Relaxed structures from a DFT study of RuO4 adsorbed on Ru(0001) precovered with 9.8 O per nm²

They can include metastable forms and reference structures, such as a clean host or a free molecule. Learned potentials proposed many of the starting structures, and made any amorphous part.

A slab (O14Ru65), relaxed in rev-vdW-DF2 with the first 32 atoms held:
79
Lattice="10.8425 0 0 -5.4212 9.3898 0 0 0 25" pbc="T T F"
Ru 0 1.565 6
Ru 2.711 1.565 6
Ru 5.421 1.565 6
Ru 8.132 1.565 6
Ru -1.355 3.912 6
Ru 1.355 3.912 6
Ru 4.066 3.912 6
Ru 6.777 3.912 6
Ru -2.711 6.26 6
Ru 0 6.26 6
Ru 2.711 6.26 6
Ru 5.421 6.26 6
Ru -4.066 8.607 6
Ru -1.355 8.607 6
Ru 1.355 8.607 6
Ru 4.066 8.607 6
Ru 1.355 0.783 8.138
Ru 4.066 0.783 8.138
Ru 6.777 0.783 8.138
Ru 9.487 0.783 8.138
Ru 0 3.13 8.138
Ru 2.711 3.13 8.138
Ru 5.421 3.13 8.138
Ru 8.132 3.13 8.138
Ru -1.355 5.477 8.138
Ru 1.355 5.477 8.138
Ru 4.066 5.477 8.138
Ru 6.777 5.477 8.138
Ru -2.711 7.825 8.138
Ru 0 7.825 8.138
Ru 2.711 7.825 8.138
Ru 5.421 7.825 8.138
Ru -4.059 8.609 10.242
Ru -0.002 1.574 10.274
Ru 2.713 1.58 10.253
Ru 5.417 1.567 10.287
Ru 8.127 1.571 10.254
Ru -1.361 3.899 10.289
Ru 1.353 3.914 10.281
Ru 4.05 3.909 10.271
Ru 6.764 3.917 10.254
Ru 5.426 6.247 10.271
Ru -2.732 6.257 10.279
Ru 0.016 6.254 10.254
Ru 2.699 6.264 10.269
Ru -1.357 8.609 10.257
Ru 1.357 8.605 10.266
Ru 4.061 8.604 10.258
Ru 9.507 0.734 12.328
Ru 1.33 0.762 12.398
Ru 4.114 0.787 12.413
Ru 6.788 0.762 12.382
Ru 5.404 3.087 12.4
Ru 8.189 3.099 12.438
Ru -1.357 5.484 12.395
Ru 0.02 7.868 12.407
Ru 2.713 7.852 12.364
Ru 5.415 7.851 12.388
Ru -0.102 3.07 12.46
Ru 2.691 3.11 12.465
Ru 1.335 5.485 12.467
Ru 4.059 5.5 12.478
Ru 6.796 5.46 12.484
Ru -2.707 7.821 12.527
O 2.706 1.524 13.632
O 6.769 3.789 13.639
O 1.265 3.854 13.647
O -0.015 6.291 13.637
O 4.08 3.86 13.668
O -2.667 6.189 13.699
O 5.407 6.319 13.654
O 2.692 6.385 13.663
O -4.162 8.661 13.678
O -1.24 8.681 13.686
O -1.5 3.102 14.088
O 9.547 0.36 14.274
O 6.869 0.891 14.341
Ru 8.423 1.632 14.97
O 8.534 1.973 16.612

A slab (O14Ru65), relaxed in rev-vdW-DF2 with the first 32 atoms held:
79
Lattice="10.8425 0 0 -5.4212 9.3898 0 0 0 25" pbc="T T F"
Ru 0 1.565 6
Ru 2.711 1.565 6
Ru 5.421 1.565 6
Ru 8.132 1.565 6
Ru -1.355 3.912 6
Ru 1.355 3.912 6
Ru 4.066 3.912 6
Ru 6.777 3.912 6
Ru -2.711 6.26 6
Ru 0 6.26 6
Ru 2.711 6.26 6
Ru 5.421 6.26 6
Ru -4.066 8.607 6
Ru -1.355 8.607 6
Ru 1.355 8.607 6
Ru 4.066 8.607 6
Ru 1.355 0.783 8.138
Ru 4.066 0.783 8.138
Ru 6.777 0.783 8.138
Ru 9.487 0.783 8.138
Ru 0 3.13 8.138
Ru 2.711 3.13 8.138
Ru 5.421 3.13 8.138
Ru 8.132 3.13 8.138
Ru -1.355 5.477 8.138
Ru 1.355 5.477 8.138
Ru 4.066 5.477 8.138
Ru 6.777 5.477 8.138
Ru -2.711 7.825 8.138
Ru 0 7.825 8.138
Ru 2.711 7.825 8.138
Ru 5.421 7.825 8.138
Ru -2.721 6.278 10.246
Ru 2.711 6.276 10.243
Ru -0.008 1.58 10.287
Ru 2.721 1.563 10.267
Ru 5.394 1.571 10.251
Ru 8.149 1.568 10.279
Ru -1.35 3.906 10.258
Ru 1.349 3.899 10.269
Ru 4.061 3.906 10.274
Ru 6.769 3.917 10.254
Ru -0.005 6.266 10.264
Ru 5.42 6.269 10.281
Ru -4.062 8.607 10.262
Ru -1.364 8.615 10.291
Ru 1.359 8.613 10.277
Ru 4.066 8.62 10.26
Ru 1.367 5.558 12.345
Ru 6.783 0.79 12.408
Ru 2.737 3.172 12.404
Ru 5.396 3.178 12.408
Ru -1.351 5.469 12.404
Ru 4.078 5.473 12.385
Ru 6.729 5.492 12.412
Ru 0.074 7.769 12.403
Ru 2.642 7.782 12.386
Ru 5.437 7.795 12.396
Ru 1.356 0.796 12.489
Ru 4.077 0.809 12.464
Ru 9.47 0.778 12.492
Ru 8.133 3.132 12.531
Ru 0.002 3.178 12.462
Ru -2.728 7.808 12.465
O 5.442 1.595 13.639
O -2.717 6.233 13.643
O 4.006 8.485 13.604
O -1.247 8.555 13.615
O 8.086 1.495 13.714
O 0.003 1.598 13.683
O 2.747 1.654 13.671
O -1.298 3.989 13.706
O 6.667 3.98 13.673
O -4.097 8.558 13.694
O 1.565 4.165 13.849
O 1.491 6.902 13.936
O 3.958 5.548 14.31
Ru 2.305 5.506 15.145
O 2.124 5.457 16.786

A slab (O14Ru65), relaxed in rev-vdW-DF2 with the first 32 atoms held:
79
Lattice="10.8425 0 0 -5.4212 9.3898 0 0 0 25" pbc="T T F"
Ru 0 1.565 6
Ru 2.711 1.565 6
Ru 5.421 1.565 6
Ru 8.132 1.565 6
Ru -1.355 3.912 6
Ru 1.355 3.912 6
Ru 4.066 3.912 6
Ru 6.777 3.912 6
Ru -2.711 6.26 6
Ru 0 6.26 6
Ru 2.711 6.26 6
Ru 5.421 6.26 6
Ru -4.066 8.607 6
Ru -1.355 8.607 6
Ru 1.355 8.607 6
Ru 4.066 8.607 6
Ru 1.355 0.783 8.138
Ru 4.066 0.783 8.138
Ru 6.777 0.783 8.138
Ru 9.487 0.783 8.138
Ru 0 3.13 8.138
Ru 2.711 3.13 8.138
Ru 5.421 3.13 8.138
Ru 8.132 3.13 8.138
Ru -1.355 5.477 8.138
Ru 1.355 5.477 8.138
Ru 4.066 5.477 8.138
Ru 6.777 5.477 8.138
Ru -2.711 7.825 8.138
Ru 0 7.825 8.138
Ru 2.711 7.825 8.138
Ru 5.421 7.825 8.138
Ru -0.005 1.574 10.246
Ru 2.711 1.579 10.271
Ru 5.431 1.559 10.269
Ru 8.114 1.562 10.253
Ru -1.357 3.914 10.256
Ru 1.367 3.901 10.28
Ru 4.064 3.904 10.253
Ru 6.774 3.916 10.286
Ru -2.712 6.267 10.265
Ru -0.009 6.282 10.255
Ru 2.722 6.267 10.291
Ru 5.418 6.253 10.255
Ru -4.063 8.613 10.259
Ru -1.356 8.601 10.268
Ru 1.352 8.612 10.281
Ru 4.054 8.606 10.275
Ru 5.452 7.869 12.325
Ru 1.339 0.762 12.392
Ru 9.516 0.773 12.397
Ru 5.466 3.136 12.4
Ru 8.103 3.173 12.414
Ru -1.406 5.471 12.406
Ru 1.352 5.473 12.392
Ru 4.064 5.547 12.436
Ru 6.789 5.501 12.383
Ru -2.732 7.82 12.36
Ru 4.051 0.769 12.476
Ru 6.799 0.782 12.466
Ru 0.003 3.137 12.528
Ru 2.716 3.154 12.485
Ru -0.002 7.809 12.47
Ru 2.814 7.769 12.463
O 8.172 1.582 13.631
O 4.176 3.969 13.634
O -0.021 6.229 13.63
O 1.45 8.559 13.645
O 0.002 1.456 13.677
O 2.67 1.522 13.659
O 5.46 1.605 13.675
O -1.476 3.974 13.688
O 1.399 3.987 13.7
O -1.456 8.53 13.667
O 3.49 6.539 14.09
O 6.635 5.504 14.343
O 5.758 8.093 14.271
Ru 5.221 6.484 14.973
O 4.868 6.425 16.614

A slab (O14Ru65), relaxed in rev-vdW-DF2 with the first 32 atoms held:
79
Lattice="10.8425 0 0 -5.4212 9.3898 0 0 0 25" pbc="T T F"
Ru 0 1.565 6
Ru 2.711 1.565 6
Ru 5.421 1.565 6
Ru 8.132 1.565 6
Ru -1.355 3.912 6
Ru 1.355 3.912 6
Ru 4.066 3.912 6
Ru 6.777 3.912 6
Ru -2.711 6.26 6
Ru 0 6.26 6
Ru 2.711 6.26 6
Ru 5.421 6.26 6
Ru -4.066 8.607 6
Ru -1.355 8.607 6
Ru 1.355 8.607 6
Ru 4.066 8.607 6
Ru 1.355 0.783 8.138
Ru 4.066 0.783 8.138
Ru 6.777 0.783 8.138
Ru 9.487 0.783 8.138
Ru 0 3.13 8.138
Ru 2.711 3.13 8.138
Ru 5.421 3.13 8.138
Ru 8.132 3.13 8.138
Ru -1.355 5.477 8.138
Ru 1.355 5.477 8.138
Ru 4.066 5.477 8.138
Ru 6.777 5.477 8.138
Ru -2.711 7.825 8.138
Ru 0 7.825 8.138
Ru 2.711 7.825 8.138
Ru 5.421 7.825 8.138
Ru -2.717 6.276 10.247
Ru 2.707 6.274 10.248
Ru -0.005 1.571 10.278
Ru 2.721 1.564 10.27
Ru 5.392 1.573 10.253
Ru 8.148 1.567 10.278
Ru -1.354 3.915 10.252
Ru 1.353 3.903 10.266
Ru 4.056 3.903 10.279
Ru 6.768 3.916 10.254
Ru 0.001 6.263 10.271
Ru 5.422 6.27 10.281
Ru -4.061 8.609 10.262
Ru -1.36 8.615 10.293
Ru 1.359 8.613 10.279
Ru 4.067 8.619 10.257
Ru 6.783 0.791 12.408
Ru -0.008 3.175 12.41
Ru 2.714 3.206 12.427
Ru 5.401 3.18 12.409
Ru -1.342 5.465 12.405
Ru 1.372 5.539 12.385
Ru 4.091 5.48 12.379
Ru 6.737 5.495 12.41
Ru 0.077 7.774 12.405
Ru 2.646 7.789 12.388
Ru 5.442 7.799 12.395
Ru 1.36 0.804 12.482
Ru 4.077 0.817 12.464
Ru 9.468 0.775 12.486
Ru 8.133 3.133 12.529
Ru -2.724 7.809 12.464
O 5.443 1.6 13.639
O -2.707 6.233 13.643
O 4.014 8.486 13.608
O -1.246 8.56 13.613
O 8.089 1.497 13.711
O 0.01 1.618 13.663
O 2.742 1.669 13.663
O -1.277 3.982 13.698
O 6.67 3.987 13.675
O -4.093 8.567 13.69
O 1.516 6.912 13.941
O 1.654 4.251 13.955
O 4.072 5.587 14.314
Ru 2.438 5.588 15.167
O 2.267 5.572 16.812

A slab (O14Ru65), relaxed in rev-vdW-DF2 with the first 32 atoms held:
79
Lattice="10.8425 0 0 -5.4212 9.3898 0 0 0 25" pbc="T T F"
Ru 0 1.565 6
Ru 2.711 1.565 6
Ru 5.421 1.565 6
Ru 8.132 1.565 6
Ru -1.355 3.912 6
Ru 1.355 3.912 6
Ru 4.066 3.912 6
Ru 6.777 3.912 6
Ru -2.711 6.26 6
Ru 0 6.26 6
Ru 2.711 6.26 6
Ru 5.421 6.26 6
Ru -4.066 8.607 6
Ru -1.355 8.607 6
Ru 1.355 8.607 6
Ru 4.066 8.607 6
Ru 1.355 0.783 8.138
Ru 4.066 0.783 8.138
Ru 6.777 0.783 8.138
Ru 9.487 0.783 8.138
Ru 0 3.13 8.138
Ru 2.711 3.13 8.138
Ru 5.421 3.13 8.138
Ru 8.132 3.13 8.138
Ru -1.355 5.477 8.138
Ru 1.355 5.477 8.138
Ru 4.066 5.477 8.138
Ru 6.777 5.477 8.138
Ru -2.711 7.825 8.138
Ru 0 7.825 8.138
Ru 2.711 7.825 8.138
Ru 5.421 7.825 8.138
Ru 2.713 1.57 10.243
Ru 5.429 6.252 10.245
Ru -4.075 8.608 10.247
Ru -0.019 1.595 10.29
Ru 5.42 1.562 10.254
Ru 8.132 1.567 10.279
Ru -1.354 3.918 10.271
Ru 1.32 3.921 10.284
Ru 4.065 3.913 10.284
Ru 6.773 3.924 10.261
Ru -0.005 6.244 10.257
Ru -2.724 6.259 10.281
Ru 2.702 6.256 10.258
Ru -1.348 8.615 10.277
Ru 1.365 8.617 10.28
Ru 4.063 8.616 10.256
Ru 1.412 0.743 12.296
Ru 3.982 0.739 12.392
Ru 9.538 0.757 12.407
Ru 2.733 3.142 12.361
Ru 5.405 3.161 12.379
Ru 1.389 5.447 12.408
Ru 4.057 5.442 12.408
Ru -1.336 5.504 12.449
Ru 0.007 7.832 12.41
Ru -2.716 7.895 12.367
Ru 5.425 7.855 12.398
Ru 6.757 0.765 12.478
Ru 8.135 3.121 12.467
Ru 6.748 5.477 12.465
Ru 2.724 7.824 12.543
Ru 0.079 3.048 12.602
O 8.199 1.541 13.65
O 5.29 1.574 13.598
O -1.354 3.943 13.64
O 0.037 6.262 13.635
O 5.397 6.286 13.64
O -2.712 6.389 13.62
O 6.718 3.899 13.681
O 2.727 6.121 13.69
O 1.275 8.607 13.71
O 4.197 8.663 13.71
O 2.574 0.341 13.972
O 3.014 3.067 14.287
O 0.382 2.535 14.513
Ru 1.932 1.803 15.088
O 2.165 1.448 16.708

A slab (O14Ru65), relaxed in rev-vdW-DF2 with the first 32 atoms held:
79
Lattice="10.8425 0 0 -5.4212 9.3898 0 0 0 25" pbc="T T F"
Ru 0 1.565 6
Ru 2.711 1.565 6
Ru 5.421 1.565 6
Ru 8.132 1.565 6
Ru -1.355 3.912 6
Ru 1.355 3.912 6
Ru 4.066 3.912 6
Ru 6.777 3.912 6
Ru -2.711 6.26 6
Ru 0 6.26 6
Ru 2.711 6.26 6
Ru 5.421 6.26 6
Ru -4.066 8.607 6
Ru -1.355 8.607 6
Ru 1.355 8.607 6
Ru 4.066 8.607 6
Ru 1.355 0.783 8.138
Ru 4.066 0.783 8.138
Ru 6.777 0.783 8.138
Ru 9.487 0.783 8.138
Ru 0 3.13 8.138
Ru 2.711 3.13 8.138
Ru 5.421 3.13 8.138
Ru 8.132 3.13 8.138
Ru -1.355 5.477 8.138
Ru 1.355 5.477 8.138
Ru 4.066 5.477 8.138
Ru 6.777 5.477 8.138
Ru -2.711 7.825 8.138
Ru 0 7.825 8.138
Ru 2.711 7.825 8.138
Ru 5.421 7.825 8.138
Ru 2.732 1.569 10.242
Ru 5.424 6.235 10.246
Ru -0.001 1.555 10.271
Ru 5.421 1.558 10.264
Ru 8.119 1.579 10.262
Ru -1.386 3.921 10.297
Ru 1.362 3.918 10.258
Ru 4.047 3.917 10.336
Ru 6.786 3.928 10.262
Ru 2.71 6.242 10.271
Ru -2.731 6.255 10.257
Ru 0.013 6.254 10.264
Ru -4.076 8.615 10.26
Ru -1.354 8.627 10.295
Ru 1.354 8.634 10.275
Ru 4.058 8.608 10.283
Ru -0.027 3.152 12.349
Ru 1.289 0.707 12.421
Ru 4.045 0.738 12.41
Ru 9.592 0.748 12.414
Ru 2.692 3.12 12.434
Ru 5.403 3.163 12.436
Ru 8.19 3.153 12.437
Ru -1.385 5.475 12.396
Ru 4.078 5.472 12.422
Ru -2.695 7.848 12.352
Ru 2.684 7.832 12.402
Ru -0.009 7.888 12.395
Ru 5.417 7.931 12.423
Ru 6.779 0.751 12.453
Ru 1.373 5.437 12.457
Ru 6.777 5.483 12.467
O 2.674 1.504 13.631
O 5.373 1.572 13.639
O 8.244 1.56 13.624
O -0.043 6.297 13.585
O 2.76 6.273 13.645
O 5.405 6.332 13.631
O -2.685 6.365 13.641
O 1.262 3.823 13.672
O 6.798 3.897 13.677
O 0.007 0.004 13.822
O 1.433 8.601 13.995
Ru 1.563 8.622 15.845
O 3.165 8.205 16.243
O 6.616 0.828 16.319
O 0.42 7.51 16.439
